Relaxed crystal structures

Pb2NiF6 (P42/ncm), relaxed in r2SCAN+U:
{"group": "P4_2/ncm", "origin": 2, "cell": {"a": 5.599, "c": 15.906}, "sites": [["Pb", "8i", 0.0091, 0.0091, 0.1545], ["Ni", "4c", 0, 0, 0.5], ["F", "4a", 0.75, 0.25, 0], ["F", "4b", 0.75, 0.25, 0.75], ["F", "4e", 0.25, 0.25, 0.2569], ["F", "4e", 0.25, 0.25, 0.4708], ["F", "8i", 0.0481, 0.0481, 0.6218]]}

NiSn2F6 (Pa-3), relaxed in r2SCAN+U:
{"group": "Pa-3", "cell": {"a": 8.529}, "sites": [["Ni", "4a", 0, 0, 0], ["Sn", "8c", 0.2998, 0.2998, 0.2998], ["F", "24d", 0.23, 0.033, -0.0355]]}

NiGe2F6 (Pa-3), relaxed in r2SCAN+U:
{"group": "Pa-3", "cell": {"a": 8.367}, "sites": [["Ni", "4a", 0, 0, 0], ["Ge", "8c", 0.3034, 0.3034, 0.3034], ["F", "24d", 0.231, 0.048, -0.044]]}

Ni(BF4)F (C2/c), relaxed in r2SCAN+U:
{"group": "C2/c", "cell": {"a": 6.742, "b": 7.91, "c": 7.036, "beta": 116.23}, "sites": [["Ni", "4b", 0, 0.5, 0], ["B", "4e", 0, 0.1632, 0.25], ["F", "8f", 0.1668, 0.0609, 0.3973], ["F", "8f", 0.0885, 0.2652, 0.1434], ["F", "4e", 0, 0.5913, 0.25]]}

NiSbF5 (C2/c), relaxed in r2SCAN+U:
{"group": "C2/c", "cell": {"a": 8.223, "b": 6.748, "c": 7.647, "beta": 109.65}, "sites": [["Ni", "4b", 0, 0.5, 0], ["Sb", "4e", 0, -0.0044, 0.25], ["F", "8f", 0.2496, 0.0637, 0.4176], ["F", "8f", 0.0514, 0.202, 0.0872], ["F", "4e", 0, 0.5684, 0.25]]}

Ni(HF2)3 (P-1), relaxed in r2SCAN+U:
{"group": "P-1", "cell": {"a": 5.087, "b": 5.171, "c": 5.301, "alpha": 60.83, "beta": 81.88, "gamma": 69.35}, "sites": [["Ni", "1a", 0, 0, 0], ["H", "1c", 0, 0.5, 0], ["H", "1d", 0.5, 0, 0], ["H", "1g", 0, 0.5, 0.5], ["F", "2i", 0.123, 0.2403, 0.6246], ["F", "2i", 0.1517, 0.633, 0.9563], ["F", "2i", 0.3314, 0.9168, 0.1533]]}

Ni(BF4)F (P4/n), relaxed in r2SCAN+U:
{"group": "P4/n", "origin": 2, "cell": {"a": 6.271, "c": 3.86}, "sites": [["Ni", "2c", 0.25, 0.25, 0.6976], ["B", "2b", 0.25, 0.75, 0.5], ["F", "8g", 0.3033, 0.5749, 0.7083], ["F", "2c", 0.25, 0.25, 0.1981]]}

NiGe2F6 (Pa-3), relaxed in r2SCANh:
{"group": "Pa-3", "cell": {"a": 8.358}, "sites": [["Ni", "4a", 0, 0, 0], ["Ge", "8c", 0.3015, 0.3015, 0.3015], ["F", "24d", 0.2292, 0.0508, -0.046]]}
